Relaxed point defects in Sc3C4 (P4/mnc)

Each is one defect in a periodic cell, named by the atoms that it adds and removes. Nearby atoms may have rearranged, and its site needn't be the most stable one. Unless it was free, the lattice is the bulk crystal's, which may come from another functional.

One interstitial Br atom (BrC40Sc30), relaxed in r2SCAN with the lattice free:
71
Lattice="0.0799 0.2595 -15.4555 7.4376 -0.2526 15.4159 -0.0869 -7.8005 15.5849" pbc="T T T"
Sc 2.332 -0.536 -7.874
Sc 1.632 -2.79 -5.574
C 2.404 -0.52 -5.055
C 2.657 -1.084 -3.889
C 2.894 -1.616 -2.67
C 1.277 -4.821 -2.501
Sc 0.803 -2.437 -1.962
Sc 5.118 -0.892 -2.031
C 5.141 -0.999 0.103
Sc 1.441 -4.698 0.221
C 0.725 -2.5 0.179
Sc 2.961 -1.722 0.218
C 3.681 -3.95 0.726
Sc 0.695 -2.337 2.344
Sc 5.293 -0.899 2.279
C 7.462 -0.157 2.434
C 2.96 -1.6 2.636
C 1.388 -4.678 2.695
Sc 3.698 -3.925 2.908
C 1.084 -5.043 3.947
C 6.327 -2.792 3.867
C 2.594 -1.263 3.88
Sc 7.482 -0.111 4.728
C 6.75 -2.447 5.082
C 2.292 -0.864 5.118
C 0.696 -5.342 5.192
C 3.722 -3.883 5.332
Sc 1.579 -3.136 5.533
Sc 4.472 -1.725 5.504
Sc 2.972 -6.034 5.579
C 7.48 -0.11 6.852
Sc 6.767 -2.355 7.621
C 2.937 -6.14 7.748
Sc 0.706 -5.331 7.724
C 6.003 -4.644 7.695
Sc 3.72 -3.844 7.72
C 1.471 -3.048 7.693
C 4.509 -1.548 7.67
C 0.001 -7.557 8.296
Sc 4.527 -1.631 9.849
Sc 3.007 -5.98 9.926
Sc 5.89 -4.506 9.883
C 6.777 -2.283 9.884
C 3.723 -3.857 10.129
Sc 0.02 -7.406 10.341
C 5.203 -6.788 10.335
C 0.721 -5.208 10.302
C 6.944 -1.836 11.133
C 4.822 -6.681 11.609
C 0.965 -5.162 11.618
C 7.127 -0.98 12.109
Sc 3.341 -4.24 12.68
C 4.376 -6.562 12.874
Br 5.86 -3.637 12.859
C 7.362 -0.59 13.407
Sc 2.076 -7.227 13.5
Sc 6.633 -5.998 13.521
C 3.525 -4.217 14.867
C 6.551 -5.708 15.619
Sc 7.372 -0.495 15.58
C 2.142 -7.195 15.653
Sc 4.309 -6.437 15.719
Sc 5.833 -3.505 15.741
Sc 2.023 -7.209 17.832
Sc 6.633 -5.804 17.798
C 4.36 -6.494 18.148
C 5.923 -3.444 18.088
C 4.739 -6.791 19.398
C 5.068 -7.179 20.633
Sc 5.788 -4.899 20.996
Sc 5.147 -7.13 23.186
